Relaxed structures: P4/nmm HfSiS(001) on R-3 ZnTiO3(10-14)

6 cells of HfSiS(001) on 2 of ZnTiO3(10-14), with [110] along [1-210]; the film is strained by +2.0% and −0.1% in the plane and −0.4% along its normal. The learned potential PET-MAD placed the film on the substrate, for up to three pairs of terminations. DFT then relaxed up to 6 Å on each side of the interface, with the rest of the substrate held and the rest of the film rigid, and the same atoms of each slab alone.

The interface (24 Hf, 84 O, 24 S, 24 Si, 28 Ti and 28 Zn atoms), relaxed in r2SCAN+rVV10:
212
Lattice="5.0694 0 0 0 14.8988 0 0 0 48" pbc="T T F"
O 3.491 0.071 6.88
O 3.491 7.52 6.88
O 0.749 1.161 7.565
O 4.36 4.83 7.566
O 0.749 8.61 7.565
O 4.36 12.279 7.566
Ti 4.823 6.61 7.834
Ti 4.823 14.059 7.834
Zn 4.944 2.859 8.034
Zn 4.944 10.309 8.034
Ti 2.383 0.662 8.177
Ti 2.383 8.112 8.177
Zn 2.591 4.574 8.422
O 1.576 6.26 8.383
Zn 2.591 12.024 8.422
O 1.576 13.709 8.383
O 3.098 2.454 8.572
O 3.098 9.903 8.572
O 3.993 7.142 9.371
O 3.993 14.591 9.371
O 0.966 3.591 9.537
O 0.966 11.04 9.537
O 1.784 0.894 10.241
O 1.784 8.344 10.241
O 3.354 4.522 10.351
O 3.354 11.971 10.351
Ti 2.495 2.582 10.543
Ti 2.495 10.032 10.543
Zn 2.507 6.346 10.661
Zn 2.507 13.795 10.661
Zn 5.03 0.449 10.925
Zn 5.03 7.898 10.925
Ti 5.05 4.131 11.04
Ti 5.05 11.58 11.04
O 4.189 2.239 11.26
O 0.696 5.835 11.334
O 4.189 9.688 11.26
O 0.696 13.285 11.334
O 1.531 3.185 12.051
O 1.531 10.634 12.051
O 3.517 6.996 12.251
O 3.517 14.445 12.251
O 0.852 0.5 13.001
O 4.369 4.363 12.967
O 0.852 7.949 13.001
O 4.369 11.812 12.967
Ti 0 6.076 13.278
Ti 0 13.525 13.278
Zn 0 2.292 13.352
Zn 0 9.742 13.352
Ti 2.535 0.123 13.742
Zn 2.535 3.907 13.668
Ti 2.535 7.573 13.742
Zn 2.535 11.356 13.668
O 1.682 5.699 14.019
O 1.682 13.149 14.019
O 3.235 1.836 14.053
O 3.235 9.286 14.053
O 4.087 6.652 14.769
O 4.087 14.102 14.769
O 0.982 2.996 14.966
O 0.982 10.446 14.966
O 1.834 0.363 15.682
O 3.387 3.949 15.716
O 1.834 7.812 15.682
O 3.387 11.399 15.716
Ti 2.535 2.076 15.993
Ti 2.535 9.525 15.993
Zn 2.535 5.742 16.068
Zn 2.535 13.191 16.068
Zn 0 7.356 16.383
Zn 0 14.806 16.383
Ti 0 3.573 16.457
Ti 0 11.022 16.457
O 4.217 1.7 16.734
O 4.217 9.149 16.734
O 0.7 5.286 16.768
O 0.7 12.736 16.768
O 1.552 2.653 17.485
O 1.552 10.102 17.485
O 3.517 6.446 17.681
O 3.517 13.896 17.681
O 4.369 3.813 18.398
O 0.852 7.399 18.431
O 4.369 11.262 18.398
O 0.852 14.848 18.431
Ti 0 5.526 18.709
Ti 0 12.975 18.709
Zn 0 1.742 18.783
Zn 0 9.192 18.783
Zn 2.535 3.357 19.098
Zn 2.535 10.806 19.098
Ti 2.535 7.023 19.173
Ti 2.535 14.472 19.173
O 1.682 5.149 19.45
O 1.682 12.599 19.45
O 3.235 1.286 19.484
O 3.235 8.736 19.484
O 4.099 6.108 20.208
O 4.07 13.532 20.173
O 1.028 2.476 20.337
O 0.973 9.882 20.473
O 1.87 7.252 21.139
O 1.828 14.712 21.105
O 3.428 3.433 21.173
O 3.382 10.813 21.203
Ti 2.567 1.51 21.367
Ti 2.541 8.967 21.487
Zn 2.469 12.575 21.477
Zn 2.661 5.246 21.565
Ti 0.069 3.091 21.819
Zn 0.055 6.803 21.806
Zn 5.052 14.202 21.77
O 4.275 1.149 22.01
Ti 5.065 10.46 21.974
O 0.828 4.757 22.15
O 4.218 8.571 22.226
O 0.622 12.202 22.214
O 1.548 2.085 22.818
O 1.554 9.502 23.02
O 3.469 13.335 23.02
O 3.791 5.922 23.184
O 4.573 3.217 23.837
O 1.182 6.83 23.947
O 4.392 10.683 23.924
Zn 4.998 1.188 23.964
O 0.714 14.324 23.966
Ti 0.333 4.944 24.183
Ti 5.004 12.457 24.243
Zn 2.695 2.74 24.295
Zn 0.068 8.494 24.299
Ti 2.536 13.992 24.437
O 3.13 0.819 24.514
Zn 2.606 10.246 24.601
O 2.03 4.479 24.691
Ti 2.841 6.443 24.695
O 1.572 11.968 24.675
O 3.295 8.187 25.081
O 3.681 13.134 25.623
O 4.755 5.666 25.707
S 0.504 8.409 26.945
S 3.066 10.696 27.038
S 0.405 3.159 27.074
S 3.046 0.875 27.249
S 2.668 5.823 27.167
S 0.74 13.305 27.19
Hf 0.24 5.768 27.832
Hf 3.188 13.238 27.911
Hf 2.99 8.295 27.964
Hf 0.551 10.781 28.05
Hf 0.516 0.826 28.123
Hf 2.94 3.276 28.088
Si 1.678 4.578 30.135
Si 4.244 4.568 30.131
Si 1.701 7.042 30.119
Si 4.252 7.041 30.107
Si 1.76 9.516 30.141
Si 4.29 9.518 30.126
Si 1.799 12.007 30.144
Si 4.32 11.997 30.139
Si 1.742 2.078 30.2
Si 4.27 2.079 30.185
Si 1.792 14.473 30.186
Si 4.3 14.471 30.177
Hf 3.013 0.831 32.302
Hf 0.478 3.314 32.302
Hf 3.013 5.797 32.302
Hf 0.478 8.281 32.302
Hf 3.013 10.764 32.302
Hf 0.478 13.247 32.302
S 0.478 0.831 33.181
S 3.013 3.314 33.181
S 0.478 5.797 33.181
S 3.013 8.28 33.181
S 0.478 10.764 33.181
S 3.013 13.247 33.181
S 3.014 0.831 35.103
S 0.479 3.314 35.103
S 3.014 5.797 35.103
S 0.479 8.28 35.103
S 3.014 10.763 35.103
S 0.479 13.246 35.103
Hf 0.479 0.83 35.983
Hf 3.014 3.313 35.983
Hf 0.479 5.796 35.983
Hf 3.014 8.28 35.983
Hf 0.479 10.763 35.983
Hf 3.014 13.246 35.983
Si 1.746 2.074 38.103
Si 4.281 2.073 38.103
Si 1.746 4.556 38.103
Si 4.28 4.557 38.103
Si 1.746 7.04 38.103
Si 4.281 7.039 38.103
Si 1.746 9.522 38.103
Si 4.28 9.523 38.103
Si 1.746 12.006 38.103
Si 4.281 12.006 38.103
Si 1.746 14.489 38.103
Si 4.28 14.489 38.103
Hf 3.014 0.832 40.215
Hf 0.479 3.315 40.215
Hf 3.014 5.798 40.215
Hf 0.479 8.281 40.215
Hf 3.014 10.764 40.215
Hf 0.479 13.248 40.215
S 0.478 0.831 41.181
S 3.013 3.314 41.181
S 0.478 5.797 41.181
S 3.013 8.281 41.181
S 0.478 10.764 41.181
S 3.013 13.247 41.181

The strained slab of P4/nmm HfSiS(001) alone (24 Hf, 24 S and 24 Si atoms), relaxed in r2SCAN+rVV10:
72
Lattice="5.0694 0 0 0 14.8988 0 0 0 28" pbc="T T F"
S 3.052 0.805 6.889
S 0.517 3.288 6.889
S 3.052 5.772 6.889
S 0.517 8.255 6.889
S 3.052 10.738 6.889
S 0.517 13.221 6.889
Hf 0.517 0.805 7.886
Hf 3.052 3.288 7.886
Hf 0.517 5.772 7.886
Hf 3.052 8.255 7.886
Hf 0.517 10.738 7.886
Hf 3.052 13.221 7.886
Si 1.784 2.047 10.007
Si 4.319 2.047 10.007
Si 1.784 4.53 10.007
Si 4.319 4.53 10.007
Si 1.784 7.013 10.007
Si 4.319 7.013 10.007
Si 1.784 9.496 10.007
Si 4.319 9.496 10.007
Si 1.784 11.98 10.007
Si 4.319 11.98 10.007
Si 1.784 14.463 10.007
Si 4.319 14.463 10.007
Hf 3.052 0.805 12.16
Hf 0.517 3.289 12.16
Hf 3.052 5.772 12.16
Hf 0.517 8.255 12.16
Hf 3.052 10.738 12.16
Hf 0.517 13.221 12.16
S 0.517 0.805 13.039
S 3.051 3.288 13.039
S 0.517 5.772 13.039
S 3.051 8.255 13.039
S 0.517 10.738 13.039
S 3.051 13.221 13.039
S 3.053 0.805 14.961
S 0.518 3.288 14.961
S 3.053 5.771 14.961
S 0.518 8.254 14.961
S 3.053 10.738 14.961
S 0.518 13.221 14.961
Hf 0.518 0.804 15.841
Hf 3.053 3.288 15.841
Hf 0.518 5.771 15.841
Hf 3.053 8.254 15.841
Hf 0.518 10.737 15.841
Hf 3.053 13.22 15.841
Si 1.784 2.048 17.961
Si 4.319 2.047 17.961
Si 1.785 4.53 17.961
Si 4.319 4.531 17.961
Si 1.784 7.014 17.961
Si 4.319 7.013 17.961
Si 1.785 9.497 17.961
Si 4.319 9.497 17.961
Si 1.784 11.981 17.961
Si 4.319 11.98 17.961
Si 1.785 14.463 17.961
Si 4.319 14.464 17.961
Hf 3.052 0.806 20.073
Hf 0.518 3.289 20.073
Hf 3.052 5.772 20.073
Hf 0.518 8.256 20.073
Hf 3.052 10.739 20.073
Hf 0.518 13.222 20.073
S 0.516 0.805 21.038
S 3.051 3.289 21.038
S 0.516 5.772 21.038
S 3.051 8.255 21.038
S 0.516 10.738 21.038
S 3.051 13.221 21.038
